Relaxed structures from a DFT study of an adlayer of NH on Pt(111)

They can include metastable forms and reference structures, such as a clean host or a free molecule. Learned potentials proposed many of the starting structures, and made any amorphous part.

A slab (HNPt76), relaxed in rev-vdW-DF2 with the first 38 atoms held:
78
Lattice="12.1874 0 0 -6.0937 10.5546 0 0 0 22.5" pbc="T T F"
Pt 0 0 6
Pt 4.811 0.555 6
Pt 9.622 1.111 6
Pt 2.245 1.667 6
Pt 7.056 2.222 6
Pt -0.321 2.777 6
Pt 4.49 3.333 6
Pt 9.301 3.889 6
Pt 1.924 4.444 6
Pt 6.735 5 6
Pt -0.641 5.555 6
Pt 4.169 6.111 6
Pt -3.207 6.666 6
Pt 1.604 7.222 6
Pt 6.414 7.777 6
Pt -0.962 8.333 6
Pt 3.849 8.888 6
Pt -3.528 9.444 6
Pt 1.283 9.999 6
Pt 3.207 0.37 8.283
Pt 8.018 0.926 8.283
Pt 0.641 1.481 8.283
Pt 5.452 2.037 8.283
Pt 10.263 2.592 8.283
Pt 2.886 3.148 8.283
Pt 7.697 3.703 8.283
Pt 0.321 4.259 8.283
Pt 5.132 4.814 8.283
Pt -2.245 5.37 8.283
Pt 2.566 5.925 8.283
Pt 7.377 6.481 8.283
Pt 0 7.036 8.283
Pt 4.811 7.592 8.283
Pt -2.566 8.147 8.283
Pt 2.245 8.703 8.283
Pt -5.132 9.258 8.283
Pt -0.321 9.814 8.283
Pt 4.49 10.369 8.283
Pt 11.231 1.293 10.537
Pt 8.654 2.402 10.53
Pt 6.093 3.516 10.537
Pt -1.272 4.066 10.532
Pt 3.53 4.622 10.537
Pt 8.342 5.191 10.533
Pt 0.967 5.728 10.536
Pt 5.782 6.302 10.537
Pt -1.6 6.85 10.537
Pt 3.207 7.405 10.532
Pt 0.64 8.518 10.536
Pt 5.459 9.073 10.537
Pt 2.881 10.185 10.536
Pt 1.618 0.183 10.571
Pt 6.388 0.735 10.577
Pt 3.847 1.84 10.572
Pt 1.303 2.935 10.576
Pt -4.152 7.987 10.576
Pt -1.927 9.635 10.573
Pt 12.149 0 12.821
Pt 9.626 1.123 12.834
Pt 7.093 2.243 12.836
Pt -0.345 2.798 12.839
Pt 4.516 3.382 12.821
Pt 9.31 3.891 12.821
Pt 1.924 4.482 12.838
Pt 6.748 5.005 12.831
Pt -0.634 5.554 12.837
Pt 4.17 6.128 12.827
Pt -3.196 6.637 12.833
Pt 1.617 7.227 12.832
Pt 6.4 7.763 12.837
Pt -0.927 8.299 12.824
Pt 3.848 8.886 12.827
Pt 1.321 9.994 12.838
Pt 4.939 0.575 12.944
Pt 2.179 1.77 12.942
Pt -3.567 9.336 12.945
N 3.214 0.378 13.944
H 3.213 0.378 14.972

A slab (H3N3Pt76), relaxed in rev-vdW-DF2 with the first 38 atoms held:
82
Lattice="12.1874 0 0 -6.0937 10.5546 0 0 0 22.5" pbc="T T F"
Pt 0 0 6
Pt 4.811 0.555 6
Pt 9.622 1.111 6
Pt 2.245 1.667 6
Pt 7.056 2.222 6
Pt -0.321 2.777 6
Pt 4.49 3.333 6
Pt 9.301 3.889 6
Pt 1.924 4.444 6
Pt 6.735 5 6
Pt -0.641 5.555 6
Pt 4.169 6.111 6
Pt -3.207 6.666 6
Pt 1.604 7.222 6
Pt 6.414 7.777 6
Pt -0.962 8.333 6
Pt 3.849 8.888 6
Pt -3.528 9.444 6
Pt 1.283 9.999 6
Pt 3.207 0.37 8.283
Pt 8.018 0.926 8.283
Pt 0.641 1.481 8.283
Pt 5.452 2.037 8.283
Pt 10.263 2.592 8.283
Pt 2.886 3.148 8.283
Pt 7.697 3.703 8.283
Pt 0.321 4.259 8.283
Pt 5.132 4.814 8.283
Pt -2.245 5.37 8.283
Pt 2.566 5.925 8.283
Pt 7.377 6.481 8.283
Pt 0 7.036 8.283
Pt 4.811 7.592 8.283
Pt -2.566 8.147 8.283
Pt 2.245 8.703 8.283
Pt -5.132 9.258 8.283
Pt -0.321 9.814 8.283
Pt 4.49 10.369 8.283
Pt 1.609 0.18 10.549
Pt 11.225 1.291 10.524
Pt 3.532 4.626 10.522
Pt -1.602 6.849 10.521
Pt 6.416 0.738 10.643
Pt 3.858 1.841 10.554
Pt 8.649 2.402 10.553
Pt 1.297 2.942 10.559
Pt 6.106 3.506 10.555
Pt -1.301 4.067 10.56
Pt 8.337 5.178 10.553
Pt 0.973 5.759 10.558
Pt 5.801 6.274 10.565
Pt 3.208 7.409 10.55
Pt -4.157 7.99 10.566
Pt 0.648 8.527 10.554
Pt 5.425 9.058 10.566
Pt -1.918 9.642 10.558
Pt 2.876 10.178 10.557
Pt 0.004 0.013 12.813
Pt 9.666 1.121 12.803
Pt -0.311 2.785 12.833
Pt 4.469 3.363 12.802
Pt 1.921 4.446 12.827
Pt -0.628 5.547 12.832
Pt 4.166 6.101 12.81
Pt -3.185 6.661 12.808
Pt 6.42 7.78 12.839
Pt -0.968 8.292 12.8
Pt 4.875 0.564 12.946
Pt 2.18 1.753 12.927
Pt 7.037 2.169 12.943
Pt 9.421 3.908 12.934
Pt 6.681 5.094 12.939
Pt 1.574 7.117 12.932
Pt 3.965 8.892 12.938
Pt -3.571 9.345 12.942
Pt 1.251 10.048 12.943
N 3.173 0.369 13.976
N 7.721 3.739 13.974
N 2.271 8.675 13.975
H 3.151 0.374 15.003
H 7.73 3.753 15.001
H 2.276 8.657 15.001

A slab (H3N3Pt76), relaxed in rev-vdW-DF2 with the first 38 atoms held:
82
Lattice="12.1874 0 0 -6.0937 10.5546 0 0 0 22.5" pbc="T T F"
Pt 0 0 6
Pt 4.811 0.555 6
Pt 9.622 1.111 6
Pt 2.245 1.667 6
Pt 7.056 2.222 6
Pt -0.321 2.777 6
Pt 4.49 3.333 6
Pt 9.301 3.889 6
Pt 1.924 4.444 6
Pt 6.735 5 6
Pt -0.641 5.555 6
Pt 4.169 6.111 6
Pt -3.207 6.666 6
Pt 1.604 7.222 6
Pt 6.414 7.777 6
Pt -0.962 8.333 6
Pt 3.849 8.888 6
Pt -3.528 9.444 6
Pt 1.283 9.999 6
Pt 3.207 0.37 8.283
Pt 8.018 0.926 8.283
Pt 0.641 1.481 8.283
Pt 5.452 2.037 8.283
Pt 10.263 2.592 8.283
Pt 2.886 3.148 8.283
Pt 7.697 3.703 8.283
Pt 0.321 4.259 8.283
Pt 5.132 4.814 8.283
Pt -2.245 5.37 8.283
Pt 2.566 5.925 8.283
Pt 7.377 6.481 8.283
Pt 0 7.036 8.283
Pt 4.811 7.592 8.283
Pt -2.566 8.147 8.283
Pt 2.245 8.703 8.283
Pt -5.132 9.258 8.283
Pt -0.321 9.814 8.283
Pt 4.49 10.369 8.283
Pt 1.597 0.183 10.521
Pt 3.852 1.852 10.522
Pt 8.339 5.176 10.522
Pt -1.927 9.609 10.519
Pt 6.44 0.73 10.553
Pt 11.214 1.323 10.605
Pt 8.663 2.386 10.558
Pt 1.283 2.972 10.551
Pt 6.108 3.486 10.566
Pt -1.274 4.074 10.555
Pt 3.517 4.645 10.602
Pt 0.961 5.74 10.552
Pt 5.76 6.281 10.55
Pt -1.586 6.831 10.566
Pt 3.217 7.404 10.554
Pt -4.201 7.947 10.561
Pt 0.662 8.54 10.566
Pt 5.445 9.073 10.552
Pt 2.912 10.171 10.602
Pt 0.06 0.002 12.818
Pt 4.79 0.537 12.799
Pt 2.284 1.623 12.816
Pt 4.491 3.297 12.833
Pt 9.29 3.911 12.802
Pt 6.761 4.998 12.817
Pt -3.208 6.676 12.831
Pt 1.583 7.204 12.802
Pt -0.992 8.347 12.838
Pt -3.509 9.44 12.829
Pt 9.719 1.135 12.949
Pt 6.981 2.302 12.938
Pt -0.316 2.702 12.936
Pt 2.014 4.428 12.936
Pt -0.72 5.646 12.94
Pt 4.158 6.009 12.948
Pt 6.526 7.786 12.925
Pt 3.814 8.941 12.9
Pt 1.218 9.903 12.948
N 8.002 0.931 13.966
N 0.313 4.287 13.979
N 4.831 7.588 13.97
H 7.991 0.93 14.992
H 0.31 4.292 15.005
H 4.842 7.603 14.997

A slab (H3N3Pt76), relaxed in rev-vdW-DF2 with the first 38 atoms held:
82
Lattice="12.1874 0 0 -6.0937 10.5546 0 0 0 22.5" pbc="T T F"
Pt 0 0 6
Pt 4.811 0.555 6
Pt 9.622 1.111 6
Pt 2.245 1.667 6
Pt 7.056 2.222 6
Pt -0.321 2.777 6
Pt 4.49 3.333 6
Pt 9.301 3.889 6
Pt 1.924 4.444 6
Pt 6.735 5 6
Pt -0.641 5.555 6
Pt 4.169 6.111 6
Pt -3.207 6.666 6
Pt 1.604 7.222 6
Pt 6.414 7.777 6
Pt -0.962 8.333 6
Pt 3.849 8.888 6
Pt -3.528 9.444 6
Pt 1.283 9.999 6
Pt 3.207 0.37 8.283
Pt 8.018 0.926 8.283
Pt 0.641 1.481 8.283
Pt 5.452 2.037 8.283
Pt 10.263 2.592 8.283
Pt 2.886 3.148 8.283
Pt 7.697 3.703 8.283
Pt 0.321 4.259 8.283
Pt 5.132 4.814 8.283
Pt -2.245 5.37 8.283
Pt 2.566 5.925 8.283
Pt 7.377 6.481 8.283
Pt 0 7.036 8.283
Pt 4.811 7.592 8.283
Pt -2.566 8.147 8.283
Pt 2.245 8.703 8.283
Pt -5.132 9.258 8.283
Pt -0.321 9.814 8.283
Pt 4.49 10.369 8.283
Pt 1.607 0.179 10.548
Pt 8.663 2.403 10.519
Pt 6.096 3.511 10.523
Pt 8.348 5.19 10.52
Pt 5.776 6.301 10.521
Pt 6.403 0.706 10.606
Pt 11.245 1.324 10.561
Pt 3.857 1.839 10.55
Pt 1.305 2.95 10.601
Pt -1.243 4.077 10.555
Pt 3.506 4.622 10.56
Pt 0.982 5.746 10.604
Pt -1.579 6.822 10.563
Pt 3.199 7.41 10.554
Pt -4.154 7.986 10.563
Pt 0.649 8.511 10.555
Pt 5.418 9.077 10.563
Pt -1.924 9.623 10.552
Pt 2.88 10.186 10.555
Pt 9.622 1.137 12.81
Pt 7.084 2.262 12.827
Pt 4.564 3.372 12.818
Pt 9.281 3.899 12.803
Pt 6.768 5.006 12.832
Pt 4.241 6.091 12.814
Pt -3.233 6.647 12.83
Pt 6.423 7.751 12.832
Pt -0.984 8.341 12.802
Pt 6.084 10.531 12.817
Pt 4.907 0.595 12.938
Pt 2.218 1.715 12.889
Pt -0.377 2.678 12.945
Pt -0.725 5.641 12.948
Pt 1.591 7.151 12.903
Pt 3.957 8.883 12.934
Pt -3.575 9.338 12.938
Pt 1.255 10.091 12.946
Pt 2.067 4.452 12.956
N 0.325 4.26 13.945
N 3.208 0.35 13.972
N 2.262 8.705 13.976
H 3.189 0.357 14.998
H 0.321 4.258 14.972
H 2.27 8.691 15.002

A slab (H3N3Pt76), relaxed in rev-vdW-DF2 with the first 38 atoms held:
82
Lattice="12.1874 0 0 -6.0937 10.5546 0 0 0 22.5" pbc="T T F"
Pt 0 0 6
Pt 4.811 0.555 6
Pt 9.622 1.111 6
Pt 2.245 1.667 6
Pt 7.056 2.222 6
Pt -0.321 2.777 6
Pt 4.49 3.333 6
Pt 9.301 3.889 6
Pt 1.924 4.444 6
Pt 6.735 5 6
Pt -0.641 5.555 6
Pt 4.169 6.111 6
Pt -3.207 6.666 6
Pt 1.604 7.222 6
Pt 6.414 7.777 6
Pt -0.962 8.333 6
Pt 3.849 8.888 6
Pt -3.528 9.444 6
Pt 1.283 9.999 6
Pt 3.207 0.37 8.283
Pt 8.018 0.926 8.283
Pt 0.641 1.481 8.283
Pt 5.452 2.037 8.283
Pt 10.263 2.592 8.283
Pt 2.886 3.148 8.283
Pt 7.697 3.703 8.283
Pt 0.321 4.259 8.283
Pt 5.132 4.814 8.283
Pt -2.245 5.37 8.283
Pt 2.566 5.925 8.283
Pt 7.377 6.481 8.283
Pt 0 7.036 8.283
Pt 4.811 7.592 8.283
Pt -2.566 8.147 8.283
Pt 2.245 8.703 8.283
Pt -5.132 9.258 8.283
Pt -0.321 9.814 8.283
Pt 4.49 10.369 8.283
Pt 8.335 5.181 10.521
Pt -1.598 6.844 10.521
Pt -4.165 7.966 10.521
Pt 2.889 10.181 10.522
Pt 1.603 0.202 10.553
Pt 6.405 0.74 10.554
Pt 11.238 1.307 10.556
Pt 3.83 1.845 10.597
Pt 8.627 2.401 10.565
Pt 1.296 2.98 10.599
Pt 6.078 3.504 10.553
Pt -1.271 4.04 10.559
Pt 3.541 4.608 10.597
Pt 0.982 5.728 10.551
Pt 5.743 6.297 10.559
Pt 3.215 7.391 10.556
Pt 0.663 8.487 10.565
Pt 5.467 9.104 10.564
Pt -1.9 9.65 10.561
Pt 9.621 1.1 12.811
Pt 9.293 3.921 12.829
Pt 6.785 5.036 12.813
Pt -0.691 5.576 12.812
Pt -3.201 6.668 12.837
Pt 6.455 7.77 12.825
Pt -0.979 8.304 12.831
Pt 3.846 8.901 12.813
Pt -3.514 9.389 12.815
Pt 1.3 10.002 12.814
Pt 4.796 0.43 12.942
Pt 2.318 1.642 12.905
Pt 7.182 2.243 12.938
Pt -0.412 2.866 12.948
Pt 4.479 3.403 12.909
Pt 1.879 4.399 12.906
Pt 4.296 6.156 12.943
Pt 1.528 7.318 12.94
Pt 6.056 10.438 12.941
N 0.616 1.469 13.956
N 5.483 2.017 13.959
N 2.576 5.961 13.958
H 0.626 1.466 14.983
H 5.479 2.023 14.986
H 2.571 5.952 14.984

A slab (H6N6Pt76), relaxed in rev-vdW-DF2 with the first 38 atoms held:
88
Lattice="12.1874 0 0 -6.0937 10.5546 0 0 0 22.5" pbc="T T F"
Pt 0 0 6
Pt 4.811 0.555 6
Pt 9.622 1.111 6
Pt 2.245 1.667 6
Pt 7.056 2.222 6
Pt -0.321 2.777 6
Pt 4.49 3.333 6
Pt 9.301 3.889 6
Pt 1.924 4.444 6
Pt 6.735 5 6
Pt -0.641 5.555 6
Pt 4.169 6.111 6
Pt -3.207 6.666 6
Pt 1.604 7.222 6
Pt 6.414 7.777 6
Pt -0.962 8.333 6
Pt 3.849 8.888 6
Pt -3.528 9.444 6
Pt 1.283 9.999 6
Pt 3.207 0.37 8.283
Pt 8.018 0.926 8.283
Pt 0.641 1.481 8.283
Pt 5.452 2.037 8.283
Pt 10.263 2.592 8.283
Pt 2.886 3.148 8.283
Pt 7.697 3.703 8.283
Pt 0.321 4.259 8.283
Pt 5.132 4.814 8.283
Pt -2.245 5.37 8.283
Pt 2.566 5.925 8.283
Pt 7.377 6.481 8.283
Pt 0 7.036 8.283
Pt 4.811 7.592 8.283
Pt -2.566 8.147 8.283
Pt 2.245 8.703 8.283
Pt -5.132 9.258 8.283
Pt -0.321 9.814 8.283
Pt 4.49 10.369 8.283
Pt 6.424 0.74 10.522
Pt 1.291 2.963 10.52
Pt 5.482 9.062 10.522
Pt 2.892 10.185 10.53
Pt 1.632 0.2 10.571
Pt 11.223 1.252 10.592
Pt 3.866 1.872 10.569
Pt 8.692 2.423 10.571
Pt 6.092 3.495 10.618
Pt -1.267 4.094 10.569
Pt 3.559 4.622 10.562
Pt 8.331 5.18 10.559
Pt 0.963 5.723 10.623
Pt 5.788 6.309 10.574
Pt -1.57 6.835 10.557
Pt 3.202 7.366 10.584
Pt -4.138 7.947 10.575
Pt 0.66 8.532 10.571
Pt -1.93 9.59 10.592
Pt 4.822 0.537 12.79
Pt 2.196 1.586 12.849
Pt -0.308 2.749 12.788
Pt 3.894 8.916 12.781
Pt 12.146 0.046 12.932
Pt 9.73 1.095 12.946
Pt 7.037 2.239 12.88
Pt 9.28 3.784 12.859
Pt 1.925 4.498 12.861
Pt 6.864 5.025 12.86
Pt 4.137 6.196 12.924
Pt -3.204 6.75 12.869
Pt 1.734 7.288 12.904
Pt 6.397 7.714 12.883
Pt -0.997 8.404 12.916
Pt -3.439 9.476 12.941
Pt 1.275 9.939 12.87
Pt 4.562 3.217 13.064
Pt -0.555 5.444 13.058
N 8.036 0.895 13.986
N 2.789 3.095 14.008
N 5.216 4.89 13.987
N -2.33 5.325 13.992
N 0.076 7.112 14.002
N -5.129 9.242 13.99
H 8.006 0.886 15.01
H 2.699 3.091 15.029
H 5.257 4.949 15.01
H -2.412 5.321 15.014
H 0.092 7.174 15.025
H -5.138 9.229 15.015

A slab (H6N6Pt76), relaxed in rev-vdW-DF2 with the first 38 atoms held:
88
Lattice="12.1874 0 0 -6.0937 10.5546 0 0 0 22.5" pbc="T T F"
Pt 0 0 6
Pt 4.811 0.555 6
Pt 9.622 1.111 6
Pt 2.245 1.667 6
Pt 7.056 2.222 6
Pt -0.321 2.777 6
Pt 4.49 3.333 6
Pt 9.301 3.889 6
Pt 1.924 4.444 6
Pt 6.735 5 6
Pt -0.641 5.555 6
Pt 4.169 6.111 6
Pt -3.207 6.666 6
Pt 1.604 7.222 6
Pt 6.414 7.777 6
Pt -0.962 8.333 6
Pt 3.849 8.888 6
Pt -3.528 9.444 6
Pt 1.283 9.999 6
Pt 3.207 0.37 8.283
Pt 8.018 0.926 8.283
Pt 0.641 1.481 8.283
Pt 5.452 2.037 8.283
Pt 10.263 2.592 8.283
Pt 2.886 3.148 8.283
Pt 7.697 3.703 8.283
Pt 0.321 4.259 8.283
Pt 5.132 4.814 8.283
Pt -2.245 5.37 8.283
Pt 2.566 5.925 8.283
Pt 7.377 6.481 8.283
Pt 0 7.036 8.283
Pt 4.811 7.592 8.283
Pt -2.566 8.147 8.283
Pt 2.245 8.703 8.283
Pt -5.132 9.258 8.283
Pt -0.321 9.814 8.283
Pt 4.49 10.369 8.283
Pt 6.099 3.515 10.528
Pt 3.526 4.626 10.523
Pt -1.614 6.837 10.527
Pt 0.668 8.509 10.537
Pt 1.615 0.169 10.557
Pt 6.405 0.695 10.586
Pt 11.247 1.276 10.57
Pt 3.859 1.871 10.576
Pt 8.691 2.416 10.558
Pt 1.269 2.926 10.597
Pt -1.279 4.069 10.558
Pt 8.336 5.155 10.621
Pt 0.941 5.758 10.591
Pt 5.803 6.31 10.566
Pt 3.219 7.373 10.576
Pt -4.146 7.973 10.611
Pt 5.433 9.062 10.568
Pt -1.95 9.634 10.572
Pt 2.893 10.199 10.573
Pt 7.078 2.205 12.781
Pt 1.936 4.441 12.805
Pt -0.91 8.325 12.764
Pt -0.03 0.072 12.858
Pt 4.932 0.585 12.903
Pt 9.594 1.001 12.867
Pt 2.205 1.749 12.936
Pt -0.239 2.81 12.917
Pt 4.469 3.26 12.875
Pt 6.794 4.982 12.89
Pt -0.541 5.565 12.918
Pt 4.108 6.12 12.885
Pt -3.238 6.759 12.865
Pt 6.352 7.678 12.871
Pt 3.911 8.864 12.887
Pt 1.233 10.05 12.943
Pt 9.218 3.86 13.028
Pt 1.58 7.12 12.955
Pt -3.426 9.397 13.042
N 3.29 0.474 14.03
N 10.303 2.479 14.01
N 5.122 4.785 13.981
N -2.215 5.473 13.997
N 2.243 8.687 13.993
N -5.215 9.227 13.971
H 10.331 2.432 15.034
H 5.111 4.78 15.006
H -2.202 5.522 15.022
H 2.269 8.694 15.018
H -5.289 9.227 14.994
H 3.313 0.526 15.053

A slab (H6N6Pt76), relaxed in rev-vdW-DF2 with the first 38 atoms held:
88
Lattice="12.1874 0 0 -6.0937 10.5546 0 0 0 22.5" pbc="T T F"
Pt 0 0 6
Pt 4.811 0.555 6
Pt 9.622 1.111 6
Pt 2.245 1.667 6
Pt 7.056 2.222 6
Pt -0.321 2.777 6
Pt 4.49 3.333 6
Pt 9.301 3.889 6
Pt 1.924 4.444 6
Pt 6.735 5 6
Pt -0.641 5.555 6
Pt 4.169 6.111 6
Pt -3.207 6.666 6
Pt 1.604 7.222 6
Pt 6.414 7.777 6
Pt -0.962 8.333 6
Pt 3.849 8.888 6
Pt -3.528 9.444 6
Pt 1.283 9.999 6
Pt 3.207 0.37 8.283
Pt 8.018 0.926 8.283
Pt 0.641 1.481 8.283
Pt 5.452 2.037 8.283
Pt 10.263 2.592 8.283
Pt 2.886 3.148 8.283
Pt 7.697 3.703 8.283
Pt 0.321 4.259 8.283
Pt 5.132 4.814 8.283
Pt -2.245 5.37 8.283
Pt 2.566 5.925 8.283
Pt 7.377 6.481 8.283
Pt 0 7.036 8.283
Pt 4.811 7.592 8.283
Pt -2.566 8.147 8.283
Pt 2.245 8.703 8.283
Pt -5.132 9.258 8.283
Pt -0.321 9.814 8.283
Pt 4.49 10.369 8.283
Pt 8.678 2.369 10.54
Pt -1.26 4.065 10.529
Pt 0.662 8.504 10.518
Pt -1.923 9.635 10.53
Pt 1.595 0.179 10.566
Pt 6.416 0.705 10.595
Pt 11.244 1.305 10.577
Pt 3.888 1.868 10.567
Pt 1.312 2.938 10.569
Pt 6.112 3.544 10.564
Pt 3.51 4.634 10.565
Pt 8.308 5.188 10.573
Pt 0.976 5.753 10.576
Pt 5.787 6.288 10.565
Pt -1.614 6.804 10.586
Pt 3.243 7.412 10.614
Pt -4.152 7.981 10.572
Pt 5.448 9.054 10.615
Pt 2.913 10.172 10.554
Pt 7.077 2.228 12.797
Pt 9.317 3.887 12.771
Pt -0.925 8.344 12.777
Pt 0.125 0.029 12.883
Pt 4.939 0.554 12.943
Pt 9.557 1.214 12.924
Pt 2.243 1.712 12.886
Pt -0.349 2.705 12.879
Pt 4.478 3.24 12.856
Pt 1.995 4.435 12.887
Pt -0.704 5.6 12.944
Pt 4.136 6.15 12.87
Pt -3.082 6.684 12.903
Pt 1.531 7.125 12.869
Pt 6.397 7.831 12.878
Pt -3.504 9.365 12.877
Pt 1.259 10.061 12.899
Pt 3.891 8.834 13.012
Pt 6.84 4.884 13.12
N 3.245 0.349 13.971
N 0.321 4.235 13.978
N 5.046 4.766 14.01
N 7.458 6.564 14.022
N 2.137 8.651 14.003
N 4.552 10.475 13.986
H 3.216 0.344 14.995
H 0.338 4.214 15.002
H 4.944 4.752 15.03
H 7.481 6.653 15.043
H 2.083 8.654 15.027
H 4.566 10.52 15.01

A slab (H6N6Pt76), relaxed in rev-vdW-DF2 with the first 38 atoms held:
88
Lattice="12.1874 0 0 -6.0937 10.5546 0 0 0 22.5" pbc="T T F"
Pt 0 0 6
Pt 4.811 0.555 6
Pt 9.622 1.111 6
Pt 2.245 1.667 6
Pt 7.056 2.222 6
Pt -0.321 2.777 6
Pt 4.49 3.333 6
Pt 9.301 3.889 6
Pt 1.924 4.444 6
Pt 6.735 5 6
Pt -0.641 5.555 6
Pt 4.169 6.111 6
Pt -3.207 6.666 6
Pt 1.604 7.222 6
Pt 6.414 7.777 6
Pt -0.962 8.333 6
Pt 3.849 8.888 6
Pt -3.528 9.444 6
Pt 1.283 9.999 6
Pt 3.207 0.37 8.283
Pt 8.018 0.926 8.283
Pt 0.641 1.481 8.283
Pt 5.452 2.037 8.283
Pt 10.263 2.592 8.283
Pt 2.886 3.148 8.283
Pt 7.697 3.703 8.283
Pt 0.321 4.259 8.283
Pt 5.132 4.814 8.283
Pt -2.245 5.37 8.283
Pt 2.566 5.925 8.283
Pt 7.377 6.481 8.283
Pt 0 7.036 8.283
Pt 4.811 7.592 8.283
Pt -2.566 8.147 8.283
Pt 2.245 8.703 8.283
Pt -5.132 9.258 8.283
Pt -0.321 9.814 8.283
Pt 4.49 10.369 8.283
Pt 3.848 1.829 10.522
Pt 6.112 3.509 10.531
Pt 3.496 4.625 10.549
Pt 5.79 6.259 10.543
Pt 1.599 0.146 10.606
Pt 6.416 0.74 10.635
Pt 11.243 1.309 10.566
Pt 8.669 2.376 10.574
Pt 1.294 2.95 10.573
Pt -1.298 4.061 10.567
Pt 8.352 5.194 10.575
Pt 0.978 5.752 10.571
Pt -1.584 6.826 10.566
Pt 3.215 7.434 10.572
Pt -4.144 7.972 10.57
Pt 0.617 8.526 10.572
Pt 5.422 9.07 10.568
Pt -1.93 9.624 10.56
Pt 2.886 10.175 10.559
Pt 4.511 3.339 12.781
Pt 4.188 6.078 12.806
Pt 6.404 7.738 12.781
Pt 0.095 0.017 12.851
Pt 4.881 0.571 12.916
Pt 9.567 1.154 12.875
Pt 2.231 1.781 12.86
Pt 7.001 2.181 12.93
Pt -0.34 2.709 12.88
Pt 9.362 3.873 12.899
Pt 6.654 5.074 12.939
Pt -0.68 5.596 12.869
Pt -3.246 6.547 12.874
Pt 1.573 7.12 12.864
Pt -0.885 8.343 12.863
Pt 1.262 10.065 12.917
Pt 2.07 4.468 12.971
Pt -3.625 9.395 13.037
Pt 3.927 8.762 13.069
N 3.211 0.464 13.998
N 7.679 3.725 13.987
N 0.343 4.256 13.954
N -2.511 8.023 14.002
N 2.157 8.647 14.011
N 4.553 10.436 13.992
H 3.223 0.519 15.021
H 7.688 3.734 15.012
H 0.309 4.252 14.979
H -2.462 7.977 15.025
H 2.089 8.631 15.033
H 4.578 10.507 15.015

A slab (H9N9Pt76), relaxed in rev-vdW-DF2 with the first 38 atoms held:
94
Lattice="12.1874 0 0 -6.0937 10.5546 0 0 0 22.5" pbc="T T F"
Pt 0 0 6
Pt 4.811 0.555 6
Pt 9.622 1.111 6
Pt 2.245 1.667 6
Pt 7.056 2.222 6
Pt -0.321 2.777 6
Pt 4.49 3.333 6
Pt 9.301 3.889 6
Pt 1.924 4.444 6
Pt 6.735 5 6
Pt -0.641 5.555 6
Pt 4.169 6.111 6
Pt -3.207 6.666 6
Pt 1.604 7.222 6
Pt 6.414 7.777 6
Pt -0.962 8.333 6
Pt 3.849 8.888 6
Pt -3.528 9.444 6
Pt 1.283 9.999 6
Pt 3.207 0.37 8.283
Pt 8.018 0.926 8.283
Pt 0.641 1.481 8.283
Pt 5.452 2.037 8.283
Pt 10.263 2.592 8.283
Pt 2.886 3.148 8.283
Pt 7.697 3.703 8.283
Pt 0.321 4.259 8.283
Pt 5.132 4.814 8.283
Pt -2.245 5.37 8.283
Pt 2.566 5.925 8.283
Pt 7.377 6.481 8.283
Pt 0 7.036 8.283
Pt 4.811 7.592 8.283
Pt -2.566 8.147 8.283
Pt 2.245 8.703 8.283
Pt -5.132 9.258 8.283
Pt -0.321 9.814 8.283
Pt 4.49 10.369 8.283
Pt 3.54 4.601 10.52
Pt 5.797 6.306 10.538
Pt -1.588 6.818 10.521
Pt 5.435 9.053 10.541
Pt 1.632 0.184 10.574
Pt 6.403 0.696 10.588
Pt 11.22 1.252 10.589
Pt 3.85 1.857 10.583
Pt 8.681 2.395 10.57
Pt 1.277 2.919 10.582
Pt 6.079 3.479 10.582
Pt -1.271 4.067 10.573
Pt 8.334 5.134 10.574
Pt 0.959 5.729 10.624
Pt 3.195 7.363 10.582
Pt -4.139 7.962 10.587
Pt 0.66 8.515 10.569
Pt -1.936 9.594 10.596
Pt 2.878 10.188 10.579
Pt 4.9 0.562 12.839
Pt 7.005 2.294 12.837
Pt -0.213 2.77 12.838
Pt 1.91 4.497 12.819
Pt 6.828 5.023 12.831
Pt 4.142 6.125 12.834
Pt -3.248 6.711 12.814
Pt -1.023 8.341 12.835
Pt 3.982 8.862 12.846
Pt 12.164 0.018 12.85
Pt 9.666 0.953 12.944
Pt 1.679 7.128 12.945
Pt 6.364 7.652 12.858
Pt 2.154 1.594 12.995
Pt 4.543 3.249 13.004
Pt 9.194 3.795 12.951
Pt -0.636 5.418 12.971
Pt -3.493 9.321 13.001
Pt 1.17 9.909 12.977
N 3.318 0.318 14.031
N 7.923 0.95 13.982
N 10.368 2.511 13.989
N 2.806 3.191 14.022
N 5.207 4.878 13.986
N -2.362 5.375 14.004
N -0.035 7.035 13.987
N 2.378 8.657 14.012
N -5.24 9.182 13.993
H 7.923 0.998 15.007
H 10.398 2.535 15.014
H 2.777 3.255 15.046
H 5.225 4.939 15.009
H -2.372 5.42 15.029
H -0.048 7.081 15.012
H 2.404 8.653 15.038
H -5.296 9.194 15.017
H 3.368 0.346 15.056
